Relaxed point defects in BaGaI3 (Pnma)

Each is one defect in a periodic cell, named by the atoms that it adds and removes. Nearby atoms may have rearranged, and its site needn't be the most stable one. Unless it was free, the lattice is the bulk crystal's, which may come from another functional.

One interstitial H atom (Ba12Ga12HI36, charge +1), loosely relaxed in r2SCAN:
61
Lattice="-9.0418 0 7.9145 0 -11.7418 7.9145 9.0418 11.7418 7.9145" pbc="T T T"
Ba 0.91 2.713 3.79
Ga 4.47 5.786 4.16
Ba -1.026 -3.226 4.308
I 1.36 -0.713 5.123
I 4.014 2.957 5.248
I -2.745 -0.866 6.414
I -0.406 -8.772 6.683
I -3.003 -5.108 6.794
I 6.042 6.682 6.84
I -0.441 2.954 6.936
Ba -5.578 -2.766 7.188
Ga -0.061 -0.051 7.782
Ga 0.031 -5.81 8.067
Ga 0.069 5.965 8.106
Ba 5.526 3.235 8.338
Ba -3.551 3.497 8.302
I -5.888 0.699 9.04
I 2.994 0.809 9.074
I 0.462 -2.925 9.208
I 2.73 5.043 9.441
I 2.609 -6.8 9.525
I -1.768 -10.863 10.355
I -3.993 -2.767 10.442
I -2.003 0.922 10.417
I 4.911 -2.959 10.692
I -1.565 -6.601 10.849
I -1.496 5.077 10.793
I 7.558 5.131 10.768
I 4.87 8.846 10.753
Ga -4.305 -0.228 10.927
Ba 1.082 2.711 11.553
Ga 4.574 -0.043 11.74
Ga 4.494 5.809 11.965
Ga -4.636 -5.867 12.066
H -4.85 0.104 12.314
Ba -0.911 -3.271 12.4
I 1.494 -0.73 12.949
I -4.97 -8.688 13.085
I 4.166 2.926 13.054
I 1.7 6.586 13.28
I 1.842 -5.017 13.463
I -7.261 -4.922 13.46
I -2.657 -0.849 14.286
I 6.384 -0.806 14.343
I -0.417 2.98 14.677
I -3.055 -5.031 14.774
Ba 3.542 -2.574 15.431
Ba -5.517 -2.482 15.447
Ga -0.052 0.029 15.713
Ga 8.956 0.05 15.692
Ga 0.032 5.928 15.957
Ba 5.557 3.273 16.224
I 3.064 0.81 16.935
I 0.551 8.863 17.016
I 0.483 -2.889 17.058
I 2.763 5.075 17.365
I -1.792 0.834 18.272
Ba 1.001 2.65 19.326
Ga 4.581 0.028 19.641
Ba -1.051 -3.218 20.162
I 1.482 -0.759 20.848

One interstitial H atom (Ba12Ga12HI36, charge -1), loosely relaxed in r2SCAN:
61
Lattice="-9.0418 0 7.9145 0 -11.7418 7.9145 9.0418 11.7418 7.9145" pbc="T T T"
I -1.558 0.982 2.754
Ba 1.131 3.22 3.491
Ba -0.987 -3.225 4.447
I 1.727 -1.15 5.321
I -2.76 -0.689 6.51
I 6.178 6.855 6.628
I -0.101 2.873 6.724
I -3.125 -4.88 6.754
Ba -5.641 -2.495 7.538
Ga 0.2 -0.218 7.883
Ga 0.06 5.816 7.917
Ga 0.221 -10.539 8.128
Ga 0.269 -6.848 8.074
Ba -3.243 2.738 8.127
Ba 5.497 3.092 8.384
H 0.523 -8.674 8.82
I 0.465 -3.134 8.953
I 2.991 0.743 9.185
I -5.908 0.815 9.364
I 2.811 5.095 9.351
I -1.7 -6.572 10.503
I -1.557 4.844 10.497
I 7.367 5.176 10.547
I -1.645 0.505 10.558
I -4.201 -2.941 10.691
I 5 8.799 10.669
Ba 0.945 2.647 11.438
Ga -4.581 -5.902 11.762
Ga 4.473 0.038 11.945
Ga -4.285 5.85 11.898
Ba -1.023 -3.084 12.073
Ga -4.466 -0.086 12.054
Ga 4.388 5.993 12.08
I -4.875 -8.824 12.935
I -7.399 -5.407 13.124
I 1.725 -5.096 13.094
I 1.56 -0.864 13.114
I -4.894 2.921 13.133
I 3.875 2.977 13.15
I 1.599 7.081 13.248
I 7.872 3.113 14.028
I -2.737 -5.331 14.375
I -2.848 -1.125 14.558
I -0.506 2.942 14.628
I 6.027 -0.628 14.699
Ba -5.459 -3.359 15.422
Ba 3.439 -2.875 15.482
Ga -0.126 -0.074 15.782
Ga 0.007 6.089 15.849
Ba 5.384 2.854 16.341
I 0.346 8.947 17.048
I -5.704 -6.695 17.083
I 0.382 -2.944 17.147
I 2.772 0.696 17.092
I 2.797 5.032 17.08
I -1.714 0.815 18.424
I -4.031 -2.933 18.627
Ba 1.019 2.932 19.29
Ga 4.602 -0.006 19.698
Ba -1.031 -2.489 20.358
I 1.646 -0.381 21.057

One interstitial H atom (Ba12Ga12HI36, atomic moments summing to 0.6 μB), loosely relaxed in r2SCAN:
61
Lattice="-9.0418 0 7.9145 0 -11.7418 7.9145 9.0418 11.7418 7.9145" pbc="T T T"
I -1.455 0.954 2.608
Ba 1.138 3.261 3.589
Ba -0.972 -3.281 4.45
I 1.734 -1.158 5.317
I -2.781 -0.681 6.511
I 6.184 6.854 6.625
I -3.146 -4.916 6.72
I -0.114 2.816 6.801
Ba -5.626 -2.564 7.558
Ga 0.196 -0.272 7.905
Ga 0.051 5.831 7.93
Ga 0.319 -6.908 8.051
Ba -3.3 2.752 8.142
Ga 0.3 -10.358 8.153
Ba 5.498 3.088 8.408
H 0.628 -8.665 8.712
I 0.406 -3.243 8.876
I 2.977 0.714 9.204
I 2.796 5.091 9.321
I -6.005 0.791 9.351
I -1.667 -6.598 10.36
I -1.655 0.498 10.54
I -1.591 4.863 10.491
I 7.403 5.203 10.564
I -4.194 -2.948 10.685
I 5.036 8.817 10.663
Ba 0.931 2.657 11.443
Ga -4.599 -5.887 11.77
Ga 4.618 11.715 11.793
Ga 4.474 0.035 11.942
Ga -4.275 5.859 11.923
Ba -1.011 -3.046 12.048
Ga -4.48 -0.099 12.047
Ga 4.371 6.004 12.029
I -4.833 -8.827 12.88
I 1.7 -5.119 13.092
I 1.565 -0.84 13.112
I -4.862 2.904 13.144
I 3.908 2.984 13.115
I 1.616 7.098 13.228
I -7.424 -5.539 13.296
I 7.87 3.135 14.03
I -2.771 -5.316 14.353
I -2.837 -1.089 14.512
I 6.037 -0.595 14.716
I -0.484 2.953 14.666
Ba -5.433 -3.315 15.479
Ba 3.462 -2.862 15.491
Ga -0.126 -0.067 15.783
Ga -0.01 6.121 15.825
Ba 5.301 2.816 16.296
I -5.762 -6.635 17.082
I 0.387 -2.96 17.13
I 2.762 0.629 17.125
I 2.768 5.064 17.096
I 0.342 8.968 17.058
I -1.701 0.802 18.456
I -4.031 -2.94 18.665
Ba 1.018 2.929 19.273
Ba -1.017 -2.477 20.345
I 1.562 -0.249 21.24
